Relaxed structures from a DFT study of a Si dangling bond (backed by two N and one O) near the interface of Si2N2O on Si(001)

They can include metastable forms and reference structures, such as a clean host or a free molecule. Learned potentials proposed many of the starting structures, and made any amorphous part.

A reaction's end (H10N51O25Si161, net moment 1 μB), relaxed in r2SCAN:
247
Lattice="11.5491 0 0 0 11.5491 0 -0.0578 0.2343 28.0609" pbc="T T T"
O 7.395 7.468 0.103
N 11.291 0.273 0.171
N 3.492 3.315 0.363
Si 9.478 3.909 0.746
Si 6.524 11.462 0.686
Si 1.353 0.355 0.904
Si 5.097 3.676 0.941
Si 5.944 7.574 0.906
Si 1.401 7.771 0.902
Si 9.664 0.097 1.003
Si 10.512 7.799 0.979
Si 2.071 4.015 1.153
Si 1.899 9.819 2.033
Si 5.811 1.786 2.108
Si 9.651 5.868 2.079
Si 5.959 9.617 2.093
Si 5.632 5.667 2.216
Si 9.756 9.659 2.241
Si 9.506 2.06 2.262
Si 1.673 2.088 2.428
Si 1.951 5.985 2.356
Si 3.904 9.752 3.37
Si 3.811 1.917 3.492
Si 7.679 5.803 3.46
Si 7.613 1.981 3.602
Si 11.498 5.786 3.592
Si 7.788 9.608 3.564
Si 0.09 9.745 3.611
Si 11.351 2.033 3.74
Si 3.851 5.925 3.692
Si 3.837 3.879 4.878
Si 7.683 3.93 4.909
Si 7.69 7.699 4.921
Si -0.006 7.766 4.924
Si 3.874 7.896 4.917
Si 3.835 11.587 4.885
Si 7.699 11.569 4.912
Si 11.514 0.071 5.014
Si 11.486 3.947 5.039
Si 1.931 0.067 6.295
Si 5.761 0.056 6.26
Si 1.931 3.893 6.274
Si 5.75 3.938 6.255
Si 9.556 3.931 6.34
Si 1.934 7.784 6.275
Si 5.775 7.802 6.304
Si 9.612 7.75 6.301
Si 9.58 11.59 6.335
Si 5.766 2.006 7.609
Si 1.94 5.826 7.612
Si 5.741 5.843 7.638
Si 1.926 1.993 7.651
Si 9.592 1.99 7.666
Si 9.593 5.839 7.688
Si 1.907 9.697 7.655
Si 5.765 9.72 7.666
Si 9.582 9.672 7.684
Si -0.012 1.997 8.999
Si 3.853 2.022 8.993
Si 7.664 2.005 9.013
Si 0.013 5.802 8.985
Si 3.825 5.816 9.013
Si 7.656 5.832 9.026
Si -0.013 9.689 9.019
Si 3.835 9.713 9.022
Si 7.664 9.718 9.053
Si 0.008 7.723 10.326
Si 3.828 7.752 10.333
Si -0.01 0.09 10.366
Si 3.842 0.125 10.366
Si 7.667 0.116 10.407
Si 0 3.899 10.399
Si 3.821 3.903 10.417
Si 7.669 3.902 10.414
Si 7.65 7.762 10.36
Si 9.617 7.729 11.64
Si 9.62 0.105 11.726
Si 1.92 0.166 11.722
Si 5.724 7.721 11.706
Si 1.921 7.759 11.694
Si 5.734 0.128 11.768
Si 1.899 3.899 11.813
Si 5.739 3.88 11.789
Si 9.618 3.892 11.764
Si 9.628 9.656 12.95
Si 1.91 9.744 12.952
Si 5.697 9.675 12.98
Si 5.753 5.813 13.115
Si 1.927 5.871 13.113
Si 9.582 5.859 13.061
Si 9.663 1.98 13.177
Si 1.894 1.998 13.259
Si 5.726 2.009 13.251
Si 7.667 9.539 14.202
Si 3.777 9.701 14.338
Si 0.006 9.828 14.28
Si 11.502 5.993 14.393
Si 7.739 1.935 14.526
Si 3.856 5.805 14.509
Si 7.683 5.772 14.472
Si -0.026 2.04 14.693
Si 3.795 1.989 14.705
Si 7.657 11.364 15.59
Si 7.603 7.747 15.73
Si 3.785 7.808 15.72
Si -0.009 8.001 15.669
Si 0.01 4.187 15.849
Si 7.827 3.881 15.904
Si 3.8 11.449 15.907
Si 11.443 11.495 15.943
Si 3.811 4.006 16.081
Si 9.564 8.22 16.899
Si 5.843 10.69 16.891
Si 1.868 7.878 17.085
Si 5.656 8.179 17.059
Si 5.896 3.668 17.216
Si 9.365 11.114 17.154
Si 9.746 4.411 17.318
Si 1.81 4.65 17.317
Si 1.834 11.113 17.255
O 9.266 1.011 17.982
N 1.704 6.31 18.034
N 1.92 9.46 17.999
N 9.108 9.586 18.056
N 6.074 2.192 18.27
H 10.086 3.353 18.296
Si 9.772 6.575 18.447
O 5.325 7.274 18.44
O 1.508 3.519 18.499
N 1.933 0.659 18.617
N 6.31 4.692 18.621
Si 6.138 0.492 18.719
N 8.266 7.144 19.091
Si 1.74 2.212 19.408
Si 5.51 5.977 19.415
Si 8.836 1.461 19.462
Si 6.637 3.265 19.502
Si 8.308 8.839 19.468
N 11.025 7.048 19.635
N 4.839 11.199 19.62
Si 3.304 0.344 19.735
Si 1.117 6.561 19.67
Si 1.644 9.476 19.695
N 7.489 0.477 19.87
H 7.933 6.662 19.921
O 6.828 9.384 19.931
N 3.378 2.051 19.973
N 8.237 3.016 19.965
N 4.11 5.139 19.992
O 0.063 9.666 20.026
N 2.109 7.927 20.344
O 10.121 1.168 20.412
Si 4.121 3.416 20.659
Si 10.846 8.398 20.706
Si 5.524 10.003 20.737
N 2.461 10.667 20.664
N 1.33 5.322 20.785
O 6.279 6.459 20.835
N 0.818 2.484 20.937
O 5.713 3.13 20.851
N 9.229 8.77 20.945
Si 2.994 5.469 21.227
N 4.747 8.579 21.416
Si 10.845 2.065 21.549
Si 7.499 0.326 21.579
Si 8.433 3.262 21.675
O 10.049 3.488 21.78
Si 1.333 3.909 21.782
Si 3.106 8.114 21.779
N 3.05 3.879 21.867
N 6.037 11.116 21.99
H 7.698 4.431 22.134
Si 5.926 7.444 22.101
O 0.004 8.205 22.167
Si 2.424 10.774 22.341
N 8.721 10.967 22.328
N 8.045 1.762 22.481
N 3.064 6.574 22.508
Si 8.697 9.284 22.481
O 3.619 11.738 22.739
N 7.178 8.474 22.753
N 2.673 9.246 22.999
N 10.774 1.378 23.149
Si 5.153 0.312 23.216
O 1.144 11.262 23.188
Si 9.137 0.707 23.392
N 5.184 2.021 23.374
H 6.059 2.525 23.424
N 0.815 4.27 23.454
N 5.384 6.391 23.468
H 6.785 8.817 23.63
Si 11.126 8.052 23.717
O 7.941 6.066 23.842
Si 0.788 1.128 23.902
N 2.199 2.115 23.938
N 10.537 6.488 23.91
N 9.77 9.125 23.914
Si 3.79 5.921 23.959
Si 3.88 2.575 24.28
N 3.524 4.273 24.412
Si 11.311 5.099 24.445
Si 6.534 5.987 24.615
Si 2.391 9.094 24.634
Si 1.909 3.667 24.657
Si 9.206 5.951 24.795
N 0.957 8.118 24.778
N 5.411 11.352 24.818
N 8.515 11.569 24.895
N 9.851 4.357 25.003
H 5.364 10.386 25.11
O 6.544 4.492 25.235
Si 9.235 10.051 25.269
N 3.192 6.655 25.418
O 0.486 0.931 25.483
O 3.78 9.053 25.564
H 0.805 10.541 25.647
O 6.46 7.152 25.761
N 1.796 10.373 25.779
N 0.592 5.552 25.932
Si 1.518 6.931 25.9
H 2.292 11.255 25.903
N 4.085 2.03 25.952
Si 5.403 0.966 26.081
N 6.825 1.968 26.148
O 8.135 9.208 26.131
O 8.934 6.696 26.212
O 10.485 10.564 26.209
N 9.704 1.788 26.315
N 1.65 3.286 26.325
Si 8.206 0.982 26.365
Si 9.708 3.478 26.452
Si 10.906 0.601 26.57
Si 6.848 3.641 26.612
Si 7.733 7.718 26.609
Si 3.66 7.796 26.632
H 1.869 9.872 26.672
Si 2.932 2.451 27.147
Si 0.768 4.408 27.281
N 2.046 7.746 27.342
N 8.333 3.932 27.377
O 5.427 11.639 27.459
O 5.723 4.228 27.566
H 10.056 8.185 27.624
O 2.352 1.015 27.745
N 10.761 3.953 27.7
O 4.754 7.872 27.767
N 8.12 0.274 27.988

A reaction's end (H10N51O25Si161, net moment 1 μB), relaxed in r2SCAN:
247
Lattice="11.5491 0 0 0 11.5491 0 -0.0578 0.2343 28.0609" pbc="T T T"
O 7.36 7.459 0.088
N 11.254 0.298 0.19
N 3.475 3.36 0.404
H 3.256 9.909 0.573
Si 9.481 3.932 0.716
Si 6.492 11.467 0.699
Si 5.884 7.619 0.829
Si 1.324 0.405 0.876
Si 1.367 7.77 0.883
Si 9.643 0.116 1.002
Si 5.079 3.712 0.953
Si 10.492 7.815 0.99
Si 2.032 4.051 1.147
Si 2.206 9.842 1.683
Si 5.787 1.808 2.116
Si 9.629 5.881 2.082
Si 5.951 9.618 2.107
Si 5.581 5.723 2.19
Si 9.769 9.68 2.245
Si 9.484 2.083 2.256
Si 1.646 2.116 2.424
Si 1.915 6.004 2.369
Si 7.643 5.822 3.444
Si 3.899 9.751 3.401
Si 3.783 1.919 3.49
Si 7.595 1.997 3.602
Si 11.471 5.786 3.604
Si 7.789 9.611 3.562
Si 11.329 2.047 3.74
Si 3.82 5.936 3.691
Si 0.041 9.749 3.671
Si 3.814 0.046 4.888
Si 3.822 3.885 4.867
Si 7.658 3.946 4.899
Si 7.682 7.705 4.914
Si 11.528 7.76 4.935
Si 3.849 7.894 4.927
Si 7.69 11.577 4.904
Si 11.501 0.089 5.024
Si 11.465 3.951 5.048
Si 5.731 3.942 6.249
Si 1.918 0.072 6.302
Si 5.748 0.059 6.252
Si 1.919 3.894 6.269
Si 9.532 3.939 6.337
Si 9.592 7.746 6.311
Si 1.917 7.782 6.287
Si 5.762 7.804 6.298
Si 9.56 11.597 6.341
Si 5.758 2.009 7.603
Si 1.932 5.821 7.617
Si 5.729 5.843 7.636
Si 1.918 1.998 7.652
Si 9.574 1.998 7.667
Si 9.58 5.835 7.697
Si 1.894 9.698 7.661
Si 5.759 9.724 7.662
Si 9.574 9.675 7.688
Si 3.846 2.02 8.99
Si 7.65 2.005 9.011
Si 11.526 1.998 8.994
Si 0.007 5.794 8.986
Si 3.819 5.815 9.015
Si 7.642 5.83 9.028
Si 3.828 9.712 9.02
Si 11.528 9.688 9.024
Si 7.654 9.718 9.054
Si 0.007 7.716 10.322
Si 3.827 7.751 10.331
Si -0.016 0.092 10.363
Si 3.839 0.124 10.363
Si 7.66 0.117 10.403
Si -0.005 3.893 10.398
Si 3.82 3.9 10.414
Si 7.659 3.897 10.41
Si 7.644 7.76 10.356
Si 9.614 7.72 11.631
Si 9.614 0.101 11.721
Si 1.917 0.159 11.72
Si 5.723 7.719 11.707
Si 1.921 7.751 11.694
Si 5.73 0.124 11.769
Si 1.898 3.89 11.812
Si 5.736 3.874 11.79
Si 9.611 3.885 11.757
Si 9.629 9.648 12.937
Si 1.914 9.736 12.949
Si 9.577 5.849 13.05
Si 5.704 9.671 12.981
Si 5.754 5.806 13.112
Si 1.931 5.861 13.113
Si 9.66 1.975 13.171
Si 1.899 1.99 13.26
Si 5.728 2.004 13.253
Si 7.677 9.539 14.199
Si 3.784 9.688 14.332
Si 0.004 9.814 14.266
Si 11.496 5.974 14.377
Si 7.742 1.933 14.524
Si 3.864 5.784 14.509
Si 7.684 5.769 14.464
Si -0.028 2.03 14.679
Si 3.802 1.98 14.707
Si -0.021 7.98 15.645
Si 7.677 11.363 15.59
Si 7.604 7.743 15.723
Si 3.791 7.79 15.708
Si 0.011 4.173 15.838
Si 7.835 3.883 15.899
Si 3.816 11.434 15.9
Si 11.445 11.484 15.923
Si 3.831 3.989 16.095
Si 9.563 8.212 16.894
Si 5.866 10.686 16.892
Si 1.857 7.843 17.047
Si 5.66 8.165 17.059
Si 5.929 3.661 17.241
Si 1.837 11.096 17.223
Si 9.384 11.113 17.165
Si 9.751 4.409 17.313
Si 1.81 4.62 17.314
N 1.91 9.428 17.929
O 9.322 0.994 18.013
N 1.688 6.283 18
N 9.116 9.58 18.042
N 6.139 2.188 18.27
H 10.083 3.34 18.278
Si 9.772 6.573 18.448
O 5.332 7.248 18.423
O 1.501 3.49 18.483
N 1.949 0.653 18.566
N 6.348 4.683 18.638
Si 6.208 0.491 18.721
N 8.268 7.147 19.086
Si 1.736 2.186 19.412
Si 5.517 5.961 19.42
Si 8.898 1.43 19.508
Si 6.69 3.254 19.525
Si 8.311 8.843 19.469
Si 3.355 0.335 19.642
N 11.027 7.046 19.617
Si 1.681 9.432 19.63
N 4.904 11.219 19.585
Si 1.115 6.537 19.652
N 7.535 0.458 19.883
N 3.395 2.035 19.931
H 7.927 6.667 19.914
O 6.826 9.371 19.92
N 8.292 2.993 19.993
N 4.115 5.118 19.976
O 0.11 9.652 19.999
N 2.121 7.886 20.288
O 10.156 1.094 20.467
N 2.598 10.585 20.514
Si 4.131 3.394 20.644
Si 10.861 8.408 20.69
Si 5.526 10.008 20.735
O 5.727 3.112 20.845
N 1.327 5.299 20.763
O 6.275 6.458 20.831
N 0.815 2.46 20.918
N 9.244 8.796 20.931
Si 2.991 5.448 21.214
N 4.739 8.583 21.416
Si 7.51 0.322 21.602
Si 10.909 1.935 21.647
Si 8.5 3.227 21.711
Si 3.085 8.11 21.746
O 10.112 3.382 21.85
Si 1.322 3.879 21.76
N 3.044 3.854 21.839
N 6.042 11.116 21.988
H 7.787 4.422 22.141
Si 5.913 7.445 22.098
O -0.013 8.192 22.154
Si 2.432 10.796 22.167
N 8.707 10.957 22.364
N 8.047 1.748 22.51
N 3.059 6.57 22.481
Si 8.693 9.282 22.479
O 1.107 11.566 22.57
N 7.179 8.462 22.736
O 3.639 11.66 22.727
N 2.546 9.264 22.886
Si 5.15 0.294 23.226
N 10.78 1.276 23.266
Si 9.145 0.692 23.436
N 5.197 2.003 23.389
H 6.082 2.492 23.395
N 0.817 4.239 23.437
N 5.373 6.407 23.466
H 6.795 8.803 23.619
Si 11.095 8.047 23.705
O 7.932 6.052 23.837
N 10.527 6.47 23.87
N 9.749 9.117 23.919
Si 0.915 0.894 23.992
N 2.258 2.056 23.983
Si 3.77 5.947 23.958
Si 3.907 2.587 24.296
N 3.519 4.287 24.379
Si 11.309 5.082 24.413
Si 2.226 9.279 24.526
Si 1.916 3.617 24.616
Si 6.524 6.005 24.611
Si 9.205 5.942 24.779
N 0.888 8.207 24.79
N 5.386 11.357 24.845
N 8.484 11.555 24.935
N 9.845 4.346 24.986
N 1.634 10.874 24.972
H 5.273 10.401 25.154
O 6.52 4.519 25.258
Si 9.264 10.066 25.283
N 3.177 6.745 25.382
O 0.42 1.245 25.56
O 3.466 9.248 25.633
H 0.833 10.608 25.551
H 2.286 11.309 25.627
O 6.483 7.203 25.727
N 0.547 5.605 25.899
Si 1.483 6.977 25.856
N 4.117 2.093 25.992
Si 5.384 0.982 26.1
N 6.809 1.978 26.183
O 8.941 6.689 26.202
O 8.213 9.216 26.199
O 10.547 10.629 26.16
N 1.707 3.398 26.32
Si 8.169 0.969 26.39
N 9.631 1.799 26.396
Si 9.691 3.485 26.44
Si 10.901 0.675 26.572
Si 6.835 3.657 26.622
Si 7.752 7.724 26.601
Si 3.542 7.918 26.609
Si 2.935 2.517 27.146
Si 0.763 4.472 27.242
N 8.325 3.976 27.376
N 1.979 7.681 27.356
O 5.404 11.645 27.477
O 5.727 4.251 27.595
H 10.039 8.19 27.636
O 2.313 1.103 27.738
N 10.764 3.972 27.679
O 4.726 7.989 27.671
N 8.084 0.258 28.026

A reaction's end (H10N51O25Si161, net moment 1 μB), relaxed in r2SCAN:
247
Lattice="11.5491 0 0 0 11.5491 0 -0.0578 0.2343 28.0609" pbc="T T T"
N 11.298 0.262 0.142
O 7.348 7.487 0.1
N 3.532 3.529 0.34
Si 1.442 0.165 0.731
Si 9.497 3.898 0.718
Si 6.531 11.525 0.671
Si 5.129 3.79 0.937
Si 5.885 7.671 0.86
Si 9.709 0.122 0.984
Si 1.388 7.711 0.97
Si 10.495 7.799 1.005
Si 2.054 4.007 1.172
Si 5.794 1.851 2.093
Si 9.624 5.863 2.079
Si 5.956 9.676 2.1
Si 5.596 5.765 2.205
Si 9.765 9.682 2.246
Si 1.879 9.764 2.154
Si 1.653 1.972 2.322
Si 9.521 2.067 2.265
Si 1.904 5.936 2.409
Si 3.904 9.743 3.417
Si 3.77 1.908 3.453
Si 7.651 5.83 3.454
Si 7.607 1.998 3.584
Si 11.452 5.775 3.626
Si 7.789 9.626 3.563
Si 11.386 2.04 3.718
Si 3.826 5.922 3.705
Si 0.06 9.732 3.669
Si 7.691 0.04 4.906
Si 3.827 0.056 4.885
Si 3.827 3.862 4.859
Si 7.662 3.941 4.895
Si 7.683 7.715 4.918
Si 3.868 7.884 4.939
Si 11.501 0.089 5.019
Si 11.472 3.93 5.048
Si 11.509 7.754 4.953
Si 5.734 3.931 6.246
Si 1.921 0.073 6.294
Si 5.753 0.062 6.256
Si 9.568 0.052 6.337
Si 1.925 3.892 6.267
Si 9.535 3.929 6.334
Si 9.587 7.746 6.323
Si 1.917 7.782 6.284
Si 5.771 7.794 6.312
Si 5.759 2.007 7.61
Si 1.935 5.82 7.615
Si 5.732 5.831 7.641
Si 1.918 1.996 7.651
Si 9.57 1.996 7.671
Si 9.575 5.828 7.697
Si 1.894 9.701 7.657
Si 5.758 9.723 7.664
Si 9.568 9.682 7.691
Si 3.843 2.021 8.992
Si 7.649 2.005 9.019
Si 11.524 1.999 8.994
Si 0.005 5.796 8.982
Si 3.818 5.813 9.016
Si 7.642 5.822 9.035
Si 3.825 9.713 9.02
Si 11.525 9.692 9.021
Si 7.65 9.72 9.059
Si 0 7.719 10.319
Si 3.822 7.752 10.331
Si -0.022 0.094 10.363
Si 3.834 0.125 10.365
Si 7.654 0.117 10.411
Si -0.01 3.895 10.398
Si 3.815 3.9 10.417
Si 7.655 3.896 10.421
Si 7.638 7.759 10.357
Si 9.609 7.724 11.632
Si 9.61 0.103 11.725
Si 1.91 0.162 11.72
Si 5.716 7.721 11.709
Si 1.913 7.755 11.691
Si 5.722 0.125 11.774
Si 1.891 3.894 11.813
Si 5.729 3.877 11.795
Si 9.609 3.888 11.764
Si 1.903 9.739 12.949
Si 9.621 9.651 12.942
Si 5.693 9.672 12.985
Si 5.744 5.811 13.116
Si 1.92 5.868 13.112
Si 9.571 5.856 13.055
Si 9.653 1.977 13.176
Si 1.887 1.993 13.259
Si 5.717 2.006 13.257
Si 7.666 9.539 14.203
Si 3.77 9.694 14.335
Si -0.003 9.822 14.272
Si 11.49 5.986 14.383
Si 7.732 1.934 14.526
Si 3.848 5.797 14.509
Si 7.676 5.773 14.468
Si 3.787 1.983 14.707
Si 11.513 2.035 14.686
Si 7.658 11.364 15.592
Si 7.598 7.745 15.73
Si 3.777 7.8 15.716
Si -0.023 7.992 15.657
Si -0.002 4.183 15.842
Si 7.821 3.884 15.9
Si 3.797 11.44 15.905
Si 11.435 11.491 15.931
Si 3.806 3.999 16.086
Si 9.558 8.216 16.901
Si 5.845 10.689 16.893
Si 1.851 7.864 17.069
Si 5.65 8.174 17.059
Si 5.898 3.668 17.222
Si 1.823 11.107 17.242
Si 9.367 11.116 17.162
Si 9.737 4.411 17.317
Si 1.794 4.638 17.317
O 9.293 1.004 18
N 1.682 6.298 18.017
N 1.899 9.447 17.965
N 9.105 9.585 18.047
N 6.092 2.193 18.26
H 10.079 3.345 18.282
O 5.319 7.265 18.43
O 1.482 3.508 18.49
Si 9.766 6.574 18.455
N 1.93 0.665 18.586
N 6.315 4.692 18.62
Si 6.158 0.495 18.72
N 8.257 7.149 19.084
Si 1.727 2.205 19.409
Si 5.504 5.972 19.417
Si 8.856 1.457 19.483
Si 6.65 3.264 19.502
Si 8.302 8.844 19.468
N 11.016 7.038 19.639
N 4.858 11.213 19.604
Si 3.315 0.343 19.693
Si 1.11 6.548 19.667
Si 1.646 9.453 19.665
N 7.501 0.479 19.872
N 3.374 2.05 19.947
H 7.915 6.67 19.912
O 6.822 9.388 19.921
N 8.25 3.016 19.969
N 4.107 5.129 19.985
O 0.069 9.65 20.015
N 2.104 7.906 20.314
O 10.127 1.16 20.444
N 2.5 10.637 20.585
Si 4.119 3.405 20.652
Si 10.843 8.395 20.712
Si 5.519 10.01 20.738
O 5.713 3.119 20.838
N 1.333 5.308 20.774
O 6.272 6.462 20.829
N 0.814 2.477 20.938
N 9.225 8.78 20.937
Si 2.995 5.46 21.228
N 4.735 8.582 21.406
Si 7.498 0.334 21.587
Si 10.853 2.054 21.592
Si 8.442 3.263 21.684
O 10.055 3.483 21.793
Si 1.334 3.899 21.781
Si 3.086 8.113 21.765
N 3.052 3.867 21.863
N 6.033 11.128 21.988
H 7.704 4.436 22.129
Si 5.91 7.448 22.097
O -0.022 8.2 22.179
Si 2.427 10.769 22.258
N 8.721 10.974 22.329
N 8.045 1.767 22.489
N 3.056 6.576 22.495
Si 8.68 9.291 22.472
O 3.612 0.19 22.671
N 7.163 8.478 22.737
N 2.604 9.241 22.94
O 1.093 11.363 22.91
Si 5.124 0.333 23.2
N 10.769 1.4 23.214
Si 9.139 0.708 23.408
N 5.169 2.043 23.359
H 6.055 2.529 23.407
N 0.806 4.264 23.441
N 5.376 6.397 23.463
H 6.783 8.81 23.625
Si 11.087 8.076 23.735
Si 0.827 1.067 23.9
O 7.938 6.07 23.859
N 10.528 6.5 23.923
N 9.721 9.12 23.909
N 2.209 2.111 23.968
Si 3.768 5.977 23.974
Si 3.891 2.624 24.29
N 3.495 4.32 24.412
Si 11.315 5.11 24.431
Si 6.519 5.968 24.608
Si 2.178 9.373 24.577
Si 1.896 3.672 24.656
Si 9.204 5.948 24.814
N 0.871 8.232 24.84
N 5.361 11.384 24.81
N 8.498 11.557 24.896
N 9.866 4.358 25.005
H 5.239 10.427 25.112
O 6.545 4.464 25.214
Si 9.186 10.028 25.272
N 3.191 6.767 25.405
O 0.585 0.664 25.462
O 3.454 9.277 25.667
O 6.422 7.103 25.781
N 0.623 5.57 25.899
Si 1.497 6.994 25.886
N 4.157 2.147 25.968
Si 5.409 1.001 26.068
N 6.859 1.963 26.135
O 8.058 9.188 26.1
O 8.911 6.689 26.234
N 9.779 1.746 26.26
N 1.653 3.292 26.33
O 10.403 10.487 26.261
Si 8.244 0.984 26.358
Si 9.758 3.438 26.433
H 1.784 11.115 26.432
Si 10.936 0.489 26.529
Si 6.877 3.631 26.595
Si 7.69 7.702 26.604
Si 3.558 7.928 26.623
Si 3.011 2.592 27.164
Si 0.787 4.441 27.274
H 1.292 9.794 27.28
N 1.818 10.661 27.346
N 8.373 3.877 27.356
N 1.997 7.689 27.401
O 5.436 11.662 27.447
H 2.795 10.417 27.467
O 5.817 4.277 27.587
H 10.056 8.17 27.644
N 10.785 3.958 27.689
O 4.715 8.078 27.707
O 2.563 1.248 27.94
N 8.138 0.311 27.999
